Relaxed structures from a DFT study of interstitial Zn in HfZrO4 (P21)

They can include metastable forms and reference structures, such as a clean host or a free molecule. Learned potentials proposed many of the starting structures, and made any amorphous part.

A periodic cell (Hf32O128ZnZr32, charge -1, atomic moments summing to 0.8 μB), relaxed in r2SCAN:
193
Lattice="10.1016 -10.1551 -0.0009 -10.1016 -10.1551 0.0009 -10.097 0 -10.5312" pbc="T T T"
Hf -13.977 -15.213 -10.357
Hf -13.949 -10.179 -10.381
Hf -8.931 -10.119 -10.357
Hf -3.878 -10.128 -10.366
Hf -8.927 -5.059 -10.357
Hf -8.91 -15.221 -10.342
Hf -19.038 -10.167 -10.345
Hf -13.971 -5.052 -10.344
O -7.931 -1.852 -9.869
O -7.884 -17.059 -9.829
O -12.945 -11.965 -9.828
O -7.891 -11.893 -9.838
O -2.847 -11.936 -9.843
O -7.905 -6.857 -9.828
O -2.857 -6.87 -9.841
O -12.975 -6.842 -9.814
O -15.269 -8.887 -9.447
O -10.286 -13.942 -9.333
O -5.218 -13.9 -9.317
O -10.307 -8.857 -9.322
O -5.252 -8.856 -9.337
O -0.264 -8.887 -9.321
O -10.302 -3.803 -9.339
O -5.251 -3.789 -9.326
O -10.297 -16.466 -9.164
O -5.328 -16.445 -9.137
O -15.337 -11.406 -9.126
O -10.279 -11.4 -9.126
O -5.23 -11.382 -9.133
O -0.219 -11.434 -9.145
O -10.293 -6.329 -9.121
O -5.238 -6.322 -9.132
O -7.885 -14.387 -8.68
O -8.088 -19.825 -8.563
O -13.008 -14.52 -8.605
O -2.894 -14.494 -8.602
O -12.978 -9.466 -8.6
O -2.919 -9.464 -8.592
O -7.95 -9.415 -8.609
O -7.953 -4.365 -8.599
Zn -6.569 -17.718 -8.126
Zr -13.975 -12.664 -8.052
Zr -8.909 -12.647 -8.065
Zr -3.847 -12.624 -8.082
Zr -8.926 -7.585 -8.061
Zr -3.878 -7.592 -8.066
Zr -8.918 -2.502 -8.069
Zr -9.08 -17.818 -8.015
Zr -13.99 -7.644 -8.042
Zr -11.302 -15.223 -7.731
Zr -1.19 -10.152 -7.73
Zr -16.32 -10.112 -7.689
Zr -11.28 -10.139 -7.711
Zr -6.234 -10.102 -7.742
Zr -11.297 -5.062 -7.722
Zr -6.239 -5.052 -7.733
Zr -6.24 -14.988 -7.643
O -12.246 -11.988 -7.189
O -2.143 -11.984 -7.184
O -7.18 -11.93 -7.196
O -12.277 -6.892 -7.158
O -7.208 -6.896 -7.193
O -2.192 -6.917 -7.193
O -7.22 -1.846 -7.168
O -7.578 -16.474 -6.949
O -9.902 -13.981 -6.718
O -9.9 -8.867 -6.662
O -4.878 -8.84 -6.67
O -9.92 -3.799 -6.672
O -4.873 -3.796 -6.667
O -4.814 -13.86 -6.62
O 0.167 -8.92 -6.592
O -4.903 -16.422 -6.46
O -14.957 -11.433 -6.452
O -9.879 -11.422 -6.457
O 0.191 -11.427 -6.454
O -4.829 -11.348 -6.478
O -14.752 -8.955 -6.518
O -9.91 -6.333 -6.464
O -4.862 -6.317 -6.465
O 0.052 -6.347 -6.415
O -7.25 -9.394 -5.961
O -2.216 -9.406 -5.974
O -7.246 -4.34 -5.954
O -2.211 -4.321 -5.975
O -2.191 -14.487 -5.948
O -7.247 -14.246 -5.923
O -12.218 -9.457 -5.915
O 2.881 -9.449 -5.887
Hf -6.187 -17.818 -5.458
Hf -11.246 -12.711 -5.44
Hf -1.172 -12.689 -5.426
Hf -6.186 -12.571 -5.4
Hf -11.287 -7.608 -5.435
Hf -6.23 -7.589 -5.436
Hf -1.207 -7.623 -5.401
Hf -6.231 -2.524 -5.44
Hf -8.817 -15.323 -5.196
Hf -3.879 -15.208 -5.08
Hf -13.944 -10.166 -5.055
Hf 1.166 -10.162 -5.069
Hf -8.931 -10.125 -5.09
Hf -3.87 -10.118 -5.091
Hf -8.933 -5.063 -5.101
Hf -3.886 -5.049 -5.105
O -2.856 -17.021 -4.559
O 2.197 -11.961 -4.551
O -2.843 -11.933 -4.56
O -7.917 -6.862 -4.572
O -2.864 -6.848 -4.565
O -2.825 -1.831 -4.556
O -7.862 -11.861 -4.528
O 2.233 -6.939 -4.527
O -5.239 -13.916 -4.053
O -0.192 -13.947 -4.058
O -5.246 -8.859 -4.083
O -5.245 -3.786 -4.061
O -0.148 -3.827 -4.12
O -10.293 -8.862 -4.045
O -0.206 -8.882 -4.035
O 4.847 -8.862 -4.018
O -5.215 -16.469 -3.852
O -0.196 -16.482 -3.869
O -10.277 -11.421 -3.863
O -5.199 -11.384 -3.851
O -5.242 -6.322 -3.871
O -0.182 -11.416 -3.85
O 4.884 -11.41 -3.85
O -0.152 -6.353 -3.847
O -7.934 -14.552 -3.372
O -2.882 -19.586 -3.324
O -2.885 -14.505 -3.333
O 2.154 -14.517 -3.344
O 2.131 -9.476 -3.302
O -7.947 -9.402 -3.34
O -2.876 -9.414 -3.35
O -2.888 -4.37 -3.343
Zr -3.873 -17.743 -2.789
Zr -8.913 -12.709 -2.829
Zr -3.856 -12.672 -2.786
Zr 1.188 -12.674 -2.788
Zr -8.945 -7.586 -2.807
Zr -3.864 -7.583 -2.812
Zr 1.19 -7.604 -2.776
Zr -3.857 -2.526 -2.79
Zr -6.23 -15.206 -2.47
Zr -1.176 -15.206 -2.46
Zr -6.262 -10.153 -2.488
Zr -11.272 -10.141 -2.456
Zr -1.174 -10.124 -2.458
Zr 3.87 -10.131 -2.458
Zr -1.162 -5.071 -2.497
Zr -6.228 -5.03 -2.482
O -7.207 -6.887 -1.956
O -2.15 -17.043 -1.923
O -7.203 -12 -1.936
O -2.157 -11.962 -1.909
O 2.901 -11.986 -1.921
O -2.151 -6.902 -1.927
O 2.898 -6.891 -1.913
O -2.161 -1.816 -1.919
O -4.888 -8.88 -1.472
O -4.862 -13.947 -1.392
O 0.19 -13.949 -1.393
O -9.924 -8.867 -1.391
O 0.173 -8.865 -1.378
O 5.233 -8.866 -1.389
O -4.87 -3.789 -1.395
O 0.174 -3.803 -1.423
O -4.85 -16.483 -1.197
O 0.214 -16.48 -1.211
O -9.907 -11.425 -1.211
O -4.859 -11.412 -1.204
O 0.199 -11.404 -1.194
O 5.241 -11.405 -1.191
O -4.832 -6.323 -1.227
O 0.189 -6.331 -1.183
O -2.196 -14.48 -0.695
O 2.857 -14.486 -0.713
O -7.26 -9.417 -0.706
O -2.207 -9.385 -0.703
O 2.845 -9.386 -0.697
O 7.896 -9.396 -0.703
O -2.213 -4.332 -0.705
O 2.85 -4.333 -0.703
Hf -6.212 -7.617 -0.308
Hf -1.178 -17.747 -0.177
Hf -6.227 -12.684 -0.164
Hf -1.159 -12.684 -0.16
Hf 3.867 -12.67 -0.162
Hf -1.192 -7.585 -0.153
Hf 3.873 -7.589 -0.168
Hf -1.172 -2.535 -0.175

A periodic cell (Hf32O128ZnZr32, charge +1, atomic moments summing to 0.8 μB), relaxed in r2SCAN:
193
Lattice="10.1016 -10.1551 -0.0009 -10.1016 -10.1551 0.0009 -10.097 0 -10.5312" pbc="T T T"
Hf -13.975 -15.212 -10.361
Hf -13.936 -10.172 -10.359
Hf -8.913 -10.136 -10.375
Hf -3.881 -10.15 -10.358
Hf -8.909 -5.073 -10.371
Hf -13.926 -5.038 -10.354
Hf -8.922 -15.092 -10.335
Hf -19.063 -10.242 -10.274
O -7.61 -16.764 -9.75
O -12.947 -11.959 -9.832
O -2.844 -11.95 -9.834
O -7.901 -11.942 -9.844
O -12.92 -6.876 -9.846
O -7.882 -6.87 -9.842
O -2.841 -6.864 -9.827
O -7.88 -1.822 -9.806
O -5.239 -13.963 -9.351
O -10.313 -13.923 -9.317
O -0.358 -8.978 -9.269
O -15.298 -8.881 -9.31
O -10.279 -8.869 -9.341
O -5.25 -8.869 -9.335
O -10.278 -3.812 -9.336
O -5.238 -3.795 -9.332
O -10.21 -16.494 -9.161
O -5.109 -16.489 -9.111
O -0.175 -11.468 -9.094
O -15.319 -11.417 -9.125
O -10.281 -11.399 -9.142
O -5.235 -11.419 -9.133
O -10.266 -6.336 -9.139
O -5.214 -6.335 -9.134
O -7.961 -19.654 -8.559
O -12.986 -14.53 -8.608
O -2.864 -14.502 -8.621
O -7.933 -14.429 -8.612
O -12.97 -9.45 -8.612
O -2.94 -9.469 -8.588
O -7.936 -9.448 -8.614
O -7.935 -4.383 -8.604
Zr -8.911 -17.824 -8.078
Zr -13.958 -12.688 -8.056
Zr -3.874 -12.683 -8.066
Zr -8.918 -12.64 -8.054
Zr -8.899 -7.599 -8.08
Zr -3.86 -7.61 -8.061
Zr -13.916 -7.618 -8.031
Zr -8.896 -2.549 -8.041
Zr -6.254 -15.249 -7.761
Zr -11.267 -15.233 -7.738
Zr -16.317 -10.156 -7.713
Zr -1.211 -10.159 -7.703
Zr -11.267 -10.137 -7.741
Zr -6.227 -10.135 -7.741
Zr -11.259 -5.053 -7.75
Zr -6.22 -5.067 -7.741
O -7.201 -17.079 -7.192
O -12.25 -11.981 -7.192
O -7.212 -11.952 -7.179
O -2.169 -12.002 -7.176
O -12.226 -6.89 -7.205
O -7.178 -6.912 -7.204
O -2.136 -6.917 -7.209
O -7.192 -1.83 -7.179
O -9.913 -13.953 -6.678
O -4.876 -13.969 -6.695
O -14.957 -8.883 -6.662
O -9.907 -8.876 -6.689
O -4.865 -8.875 -6.662
O 0.188 -8.883 -6.65
O -9.916 -3.8 -6.663
O -4.86 -3.802 -6.661
O -9.899 -16.49 -6.477
O -4.846 -16.501 -6.469
O -14.943 -11.417 -6.463
O -9.91 -11.416 -6.47
O -4.852 -11.419 -6.465
O 0.196 -11.424 -6.451
O -9.879 -6.332 -6.488
O -4.831 -6.335 -6.471
O -7.243 -14.496 -5.989
O -2.191 -14.496 -5.97
O -12.305 -9.393 -5.985
O -7.243 -9.395 -5.977
O -2.207 -9.401 -5.958
O 2.867 -9.417 -5.955
O -7.248 -4.317 -5.979
O -2.192 -4.334 -5.978
Hf -11.283 -7.601 -5.474
Hf -6.181 -7.612 -5.462
Hf -6.216 -17.765 -5.434
Hf -11.271 -12.696 -5.439
Hf -6.219 -12.697 -5.447
Hf -1.18 -12.686 -5.429
Hf -1.152 -7.604 -5.445
Hf -6.214 -2.526 -5.432
Hf -8.92 -15.224 -5.108
Hf -3.875 -15.227 -5.111
Hf -8.906 -10.176 -5.131
Hf -3.879 -10.151 -5.092
Hf -13.971 -10.143 -5.096
Hf 1.18 -10.149 -5.094
Hf -3.867 -5.061 -5.097
Hf -8.936 -5.025 -5.132
O -2.846 -17.029 -4.577
O -7.893 -11.958 -4.574
O 2.205 -11.958 -4.566
O -2.852 -11.944 -4.562
O -2.842 -6.863 -4.581
O 2.213 -6.863 -4.571
O -7.876 -6.836 -4.618
O -2.836 -1.788 -4.566
O -5.23 -13.947 -4.076
O -0.19 -13.942 -4.062
O -10.282 -8.876 -4.123
O -5.237 -8.869 -4.062
O -0.19 -8.873 -4.067
O 4.872 -8.868 -4.063
O -5.25 -3.801 -4.06
O -0.187 -3.796 -4.071
O -5.219 -16.487 -3.864
O -0.209 -16.473 -3.93
O -10.268 -11.412 -3.862
O -5.24 -11.404 -3.854
O -0.175 -11.413 -3.859
O 4.88 -11.412 -3.867
O -5.237 -6.339 -3.866
O -0.169 -6.337 -3.876
O -2.876 -19.589 -3.354
O -7.928 -14.51 -3.353
O 2.154 -14.539 -3.355
O -7.93 -9.43 -3.386
O -2.88 -14.516 -3.348
O -2.886 -9.441 -3.346
O 2.165 -9.439 -3.348
O -2.885 -4.364 -3.35
Zr -8.928 -7.593 -3.036
Zr -3.856 -17.748 -2.803
Zr -8.907 -12.681 -2.798
Zr -3.87 -12.668 -2.801
Zr 1.196 -12.668 -2.801
Zr -3.825 -7.594 -2.834
Zr 1.199 -7.598 -2.806
Zr -3.864 -2.522 -2.8
Zr -6.225 -15.216 -2.474
Zr -1.191 -15.207 -2.467
Zr -11.292 -10.163 -2.482
Zr -6.234 -10.113 -2.453
Zr -1.167 -10.133 -2.473
Zr 3.876 -10.129 -2.473
Zr -1.161 -5.062 -2.486
Zr -6.235 -5.049 -2.477
O -2.124 -17.049 -1.921
O -2.159 -11.974 -1.924
O 2.901 -11.965 -1.933
O -7.217 -11.939 -1.908
O -7.224 -6.989 -1.879
O -2.128 -6.911 -1.94
O 2.91 -6.896 -1.931
O -2.155 -1.827 -1.924
O -9.927 -8.868 -1.47
O -4.861 -13.942 -1.406
O 0.181 -13.943 -1.396
O -4.821 -8.857 -1.387
O 0.197 -8.874 -1.413
O 5.244 -8.868 -1.409
O -4.867 -3.792 -1.412
O 0.194 -3.797 -1.409
O -4.833 -16.483 -1.205
O 0.276 -16.494 -1.202
O -9.921 -11.419 -1.185
O -4.853 -11.398 -1.204
O 0.203 -11.41 -1.208
O 5.252 -11.409 -1.205
O -4.793 -6.299 -1.231
O 0.213 -6.331 -1.213
O -2.192 -14.486 -0.706
O 2.839 -14.438 -0.746
O -2.176 -9.42 -0.698
O 2.862 -9.4 -0.707
O 7.887 -9.406 -0.711
O -2.176 -4.329 -0.715
O 2.86 -4.318 -0.708
O -7.237 -9.386 -0.648
Zn 1.55 -17.911 -0.425
Hf -1.225 -17.794 -0.154
Hf -6.207 -12.683 -0.174
Hf -1.175 -12.666 -0.182
Hf 3.884 -12.672 -0.178
Hf -1.148 -7.607 -0.178
Hf 3.89 -7.602 -0.18
Hf -1.173 -2.542 -0.165
Hf -5.95 -7.566 -0.134

A periodic cell (Hf32O128ZnZr32, charge +2), relaxed in r2SCAN:
193
Lattice="10.1016 -10.1551 -0.0009 -10.1016 -10.1551 0.0009 -10.097 0 -10.5312" pbc="T T T"
Hf -9.144 -15.186 -10.382
Hf -13.96 -10.17 -10.354
Hf -8.925 -10.15 -10.351
Hf -13.987 -15.222 -10.34
Hf -19.081 -10.171 -10.339
Hf -3.874 -10.129 -10.348
Hf -13.849 -5.098 -10.337
Hf -8.935 -5.071 -10.348
Zn -6.502 -15.454 -10.022
O -7.85 -16.974 -9.883
O -7.894 -11.951 -9.813
O -12.957 -11.937 -9.812
O -2.848 -11.94 -9.819
O -12.944 -6.868 -9.798
O -7.914 -6.872 -9.818
O -2.854 -6.874 -9.815
O -7.907 -1.782 -9.813
O -5.263 -13.961 -9.372
O -10.333 -13.93 -9.293
O -15.32 -8.88 -9.344
O -10.301 -8.88 -9.327
O -5.25 -8.874 -9.317
O -0.196 -8.864 -9.311
O -10.305 -3.791 -9.317
O -5.256 -3.793 -9.312
O -10.28 -16.482 -9.126
O -15.339 -11.413 -9.117
O -10.272 -11.418 -9.119
O -5.233 -11.416 -9.141
O -0.182 -11.407 -9.12
O -10.296 -6.338 -9.113
O -5.237 -6.336 -9.103
O -5.197 -16.442 -8.935
O -7.892 -19.511 -8.667
O -7.894 -14.597 -8.631
O -13.007 -14.521 -8.585
O -2.889 -14.498 -8.592
O -12.986 -9.438 -8.605
O -7.951 -9.447 -8.6
O -2.89 -9.434 -8.604
O -7.956 -4.368 -8.592
Zr -3.855 -12.666 -8.063
Zr -8.923 -7.603 -8.054
Zr -8.92 -17.742 -8.039
Zr -13.984 -12.684 -8.042
Zr -8.902 -12.677 -8.049
Zr -13.96 -7.626 -8.013
Zr -3.877 -7.596 -8.049
Zr -8.917 -2.534 -8.048
Zr -11.315 -15.215 -7.694
Zr -16.34 -10.149 -7.722
Zr -11.282 -10.147 -7.728
Zr -6.239 -10.141 -7.734
Zr -1.186 -10.134 -7.72
Zr -11.274 -5.06 -7.705
Zr -6.242 -5.064 -7.716
Zr -6.225 -15.216 -7.438
O -12.26 -11.984 -7.178
O -7.191 -12.011 -7.176
O -2.17 -11.976 -7.178
O -12.283 -6.88 -7.158
O -7.213 -6.911 -7.184
O -2.163 -6.899 -7.172
O -7.217 -1.811 -7.176
O -7.238 -17.041 -7.114
O -9.907 -13.964 -6.66
O -14.992 -8.88 -6.661
O -9.931 -8.88 -6.661
O -4.872 -8.881 -6.675
O 0.198 -8.87 -6.676
O -9.925 -3.797 -6.652
O -4.872 -3.801 -6.654
O -4.832 -13.938 -6.597
O -14.96 -11.417 -6.457
O -9.893 -11.424 -6.471
O -4.851 -11.406 -6.472
O 0.185 -11.413 -6.457
O -9.914 -6.337 -6.457
O -9.919 -16.495 -6.447
O -4.87 -6.342 -6.432
O -4.886 -16.502 -6.341
O -12.32 -9.399 -5.968
O -7.257 -9.418 -5.973
O -2.191 -9.405 -5.967
O 2.837 -9.422 -5.967
O -7.266 -4.32 -5.962
O -2.194 -14.49 -5.939
O -7.28 -14.442 -5.876
O -2.2 -4.331 -5.945
Hf -6.249 -17.803 -5.367
Hf -11.274 -12.678 -5.433
Hf -1.178 -12.684 -5.418
Hf -6.205 -12.643 -5.389
Hf -11.285 -7.608 -5.424
Hf -6.239 -7.627 -5.435
Hf -1.171 -7.618 -5.425
Hf -6.231 -2.534 -5.425
Hf -8.973 -15.236 -5.052
Hf -13.973 -10.163 -5.081
Hf -3.862 -10.15 -5.115
Hf 1.165 -10.155 -5.087
Hf -8.942 -10.148 -5.098
Hf -8.937 -5.066 -5.092
Hf -3.876 -5.079 -5.086
Hf -3.856 -15.224 -5.033
O 2.193 -11.949 -4.55
O -7.894 -6.853 -4.565
O -2.844 -6.881 -4.553
O -2.851 -1.798 -4.56
O -2.841 -17.016 -4.527
O -7.884 -11.921 -4.541
O -2.848 -11.947 -4.547
O 2.187 -6.863 -4.535
O -10.311 -8.879 -4.065
O -5.243 -8.899 -4.092
O -0.197 -8.881 -4.059
O -5.26 -3.822 -4.074
O -0.215 -3.798 -4.053
O -5.262 -13.954 -4.029
O -0.204 -13.951 -4.05
O 4.859 -8.894 -4.049
O -0.188 -16.492 -3.861
O -10.285 -11.419 -3.868
O -5.215 -11.426 -3.876
O 4.862 -11.432 -3.856
O -5.237 -16.505 -3.799
O -0.18 -11.42 -3.846
O -5.204 -6.361 -3.813
O -0.202 -6.342 -3.841
O -7.954 -9.436 -3.361
O -2.884 -9.429 -3.354
O -2.898 -19.605 -3.333
O -7.979 -14.539 -3.309
O -2.907 -14.509 -3.306
O 2.146 -14.517 -3.342
O 2.164 -9.426 -3.347
O -2.904 -4.368 -3.33
Zr -3.877 -17.762 -2.767
Zr -8.923 -12.689 -2.787
Zr -3.877 -12.679 -2.768
Zr 1.185 -12.679 -2.793
Zr -8.94 -7.611 -2.813
Zr -3.84 -7.644 -2.809
Zr 1.181 -7.602 -2.778
Zr -3.872 -2.536 -2.791
Zr -1.21 -15.227 -2.474
Zr -11.292 -10.151 -2.475
Zr -6.257 -10.196 -2.536
Zr -1.173 -10.142 -2.465
Zr 3.868 -10.125 -2.469
Zr -6.249 -5.087 -2.527
Zr -1.183 -5.051 -2.463
Zr -6.248 -15.216 -2.438
O -7.231 -6.954 -1.953
O -2.172 -17.059 -1.906
O -7.194 -12.031 -1.939
O -2.172 -11.96 -1.901
O 2.886 -11.946 -1.915
O 2.879 -6.907 -1.897
O -2.234 -6.842 -1.863
O -2.16 -1.831 -1.918
O -4.872 -13.955 -1.374
O 0.131 -13.948 -1.392
O -9.924 -8.882 -1.392
O -4.905 -8.9 -1.45
O 0.168 -8.877 -1.393
O 5.226 -8.871 -1.384
O -4.931 -3.798 -1.422
O 0.176 -3.797 -1.389
O -4.869 -16.489 -1.164
O 0.155 -16.497 -1.194
O -9.908 -11.417 -1.198
O -4.864 -11.414 -1.199
O 0.189 -11.415 -1.192
O 5.264 -11.392 -1.207
O 0.169 -6.338 -1.19
O -5.03 -6.305 -1.009
O 2.705 -14.407 -0.77
O -7.29 -9.524 -0.756
O -2.203 -14.487 -0.674
O -2.227 -9.382 -0.715
O 2.848 -9.417 -0.691
O 7.9 -9.416 -0.695
O -2.19 -4.298 -0.698
O 2.842 -4.333 -0.671
Hf -1.212 -17.789 -0.165
Hf -6.233 -12.684 -0.154
Hf -1.205 -12.661 -0.165
Hf 3.896 -12.587 -0.198
Hf -6.298 -7.857 -0.235
Hf -1.165 -7.614 -0.154
Hf -1.168 -2.515 -0.164
Hf 3.866 -7.607 -0.15

A periodic cell (Hf16O64ZnZr16, charge +2), relaxed in r2SCAN:
97
Lattice="-0.0046 0 10.5321 10.0993 0 5.2652 -0.0023 10.1551 5.266" pbc="T T T"
O 2.147 0.649 1.908
Zr 1.205 2.461 2.536
O 2.897 3.237 3.363
O 0.159 1.208 3.861
O 5.222 1.235 3.851
O 0.196 6.31 3.881
O 0.173 3.755 4.139
O 2.828 0.719 4.535
O 7.875 0.723 4.557
O 2.88 5.792 4.579
Hf 3.882 2.499 5.088
Hf 1.192 5.028 5.397
O 2.221 3.22 5.961
O 7.289 3.263 5.989
O 2.2 8.372 5.951
O 4.845 1.238 6.465
O 9.905 1.251 6.459
O 4.902 6.338 6.461
O 4.918 3.773 6.664
O 2.168 0.579 7.133
O 2.309 5.849 7.101
O 7.189 0.664 7.177
O 7.185 5.745 7.219
Zr 1.229 2.306 7.694
Zr 6.264 2.485 7.733
Zr 6.253 7.629 7.723
Zr 1.158 7.696 7.682
Zr 4.11 5.08 8.024
Zr 8.878 5.055 8.124
Zr 3.862 10.121 8.056
Zn 1.502 4.878 8.472
O 7.93 3.205 8.643
O 2.862 3.298 8.563
O 2.874 8.288 8.618
O 7.948 8.291 8.621
O 0.132 1.224 9.108
O 5.216 1.259 9.14
O 0.188 6.316 9.088
O 5.27 6.348 9.165
O 5.258 3.793 9.328
O 0.179 8.841 9.294
O 5.226 8.858 9.319
O 0.209 3.796 9.459
O 7.872 0.73 9.82
O 2.777 0.824 9.756
O 2.817 5.699 9.832
O 7.906 5.788 9.872
Hf 3.864 2.541 10.371
Hf 8.907 2.487 10.381
Hf 3.851 7.584 10.365
Hf 8.93 7.583 10.38
Hf 1.164 10.078 10.65
Hf 1.159 0 10.678
Hf 6.218 5.063 10.725
Hf 6.204 10.119 10.679
Hf 1.159 5.038 11.01
O 2.159 8.268 11.217
O 7.237 8.327 11.228
O 2.222 3.257 11.312
O 7.307 3.313 11.292
O 9.914 1.22 11.703
O 4.829 1.257 11.717
O 4.824 6.318 11.738
O 9.952 6.318 11.73
O 4.89 3.782 11.938
O 4.834 8.857 11.912
O 9.884 8.883 11.902
O 10.032 3.787 12.069
O 7.193 0.693 12.436
O 7.174 5.798 12.461
O 2.181 5.804 12.55
Zr 6.22 2.508 13.009
Zr 1.157 7.644 13.039
Zr 6.209 7.629 12.989
Zr 8.804 5.033 13.312
Zr 3.897 10.127 13.336
Zr 8.883 10.131 13.325
Zr 3.913 5.055 13.363
O 7.934 3.225 13.897
O 2.884 8.326 13.896
O 7.923 8.299 13.886
O 5.255 6.334 14.406
O 5.261 3.781 14.605
O 0.186 8.861 14.594
O 5.233 8.876 14.586
O 7.921 5.789 15.111
Hf 8.917 2.495 15.645
Hf 3.869 7.59 15.627
Hf 8.918 7.587 15.628
Hf 6.254 5.049 15.961
Hf 6.201 10.138 15.96
O 7.26 8.344 16.502
O 9.855 6.333 17.068
O 4.864 8.864 17.187
O 9.901 8.862 17.182
O 9.942 3.771 17.323
Zr 8.874 10.113 18.586

A periodic cell (Hf16O64ZnZr16, charge +2), relaxed in r2SCAN:
97
Lattice="-0.0046 0 10.5321 10.0993 0 5.2652 -0.0023 10.1551 5.266" pbc="T T T"
O 2.302 0.816 1.82
Zr 1.144 2.65 2.379
Zr 4.077 0.039 2.734
O 2.862 3.248 3.324
O 0.14 1.294 3.744
O 0.129 6.309 3.826
O 5.249 1.298 3.869
O 0.169 3.799 3.993
O 2.783 0.664 4.542
O 7.888 0.755 4.57
Hf 3.833 2.538 5.07
Hf 1.15 5.036 5.349
Hf 6.208 0.023 5.427
O 2.146 3.229 5.917
O 7.231 3.287 5.932
O 2.228 8.319 5.942
O 4.814 1.273 6.442
O 9.952 1.281 6.405
O 4.832 6.345 6.436
O 4.824 3.809 6.612
O 0.023 8.956 6.889
O 2.166 5.667 7.092
O 7.173 5.78 7.142
O 7.162 0.761 7.158
O 2.188 0.771 7.27
Zr 1.147 2.6 7.737
Zr 6.2 2.583 7.691
Zr 1.257 7.397 7.676
Zr 6.24 7.596 7.703
Zr 3.893 5.069 8.041
Zr 8.869 5.075 8.012
Zr 3.912 0.016 8.072
Zn 1.431 9.984 8.434
O 2.875 3.275 8.599
O 7.91 3.254 8.586
O 7.903 8.312 8.617
O 2.835 8.426 8.559
O 0.185 1.26 9.104
O 5.248 1.29 9.113
O 0.124 6.348 9.083
O 5.204 6.366 9.114
O 0.179 3.822 9.29
O 5.221 3.828 9.29
O 5.242 8.902 9.304
O 0.159 8.941 9.516
O 2.762 5.942 9.713
O 2.875 0.745 9.829
O 7.897 0.751 9.817
O 7.849 5.829 9.778
Hf 3.855 2.541 10.334
Hf 8.913 2.538 10.325
Hf 3.861 7.647 10.343
Hf 8.862 7.562 10.335
Hf 1.147 5.114 10.644
Hf 6.241 0.008 10.675
Hf 6.186 5.082 10.668
Hf 1.174 10.122 11.006
O 2.19 3.338 11.183
O 7.248 3.295 11.204
O 2.227 8.351 11.302
O 7.319 8.443 11.278
O 4.889 1.292 11.702
O 4.818 6.362 11.691
O 9.914 6.353 11.675
O 9.857 1.281 11.756
O 4.857 3.816 11.892
O 9.885 3.825 11.881
O 4.887 8.89 11.913
O 2.131 5.75 12.407
O 7.193 5.813 12.394
O 7.178 0.705 12.46
Zr 6.244 2.58 12.962
Zr 6.211 7.615 12.984
Zr 1.206 7.551 13.067
Zr 3.849 5.069 13.293
Zr 8.87 5.078 13.29
Zr 8.772 10.141 13.297
Zr 8.867 0.003 13.366
O 7.933 3.26 13.853
O 7.921 8.327 13.877
O 2.877 8.369 13.88
O 5.206 6.341 14.353
O 5.209 3.809 14.556
O 5.257 8.89 14.58
O 0.132 8.853 14.703
O 2.794 5.851 15.019
O 7.858 5.835 15.056
Hf 8.921 2.539 15.609
Hf 3.871 7.611 15.591
Hf 8.901 7.603 15.633
Hf 6.192 5.071 15.912
Hf 1.184 10.135 15.905
O 7.278 8.387 16.507
O 9.89 6.358 16.965
O 9.869 3.839 17.129
O 4.895 8.885 17.173
O 9.963 8.872 17.361
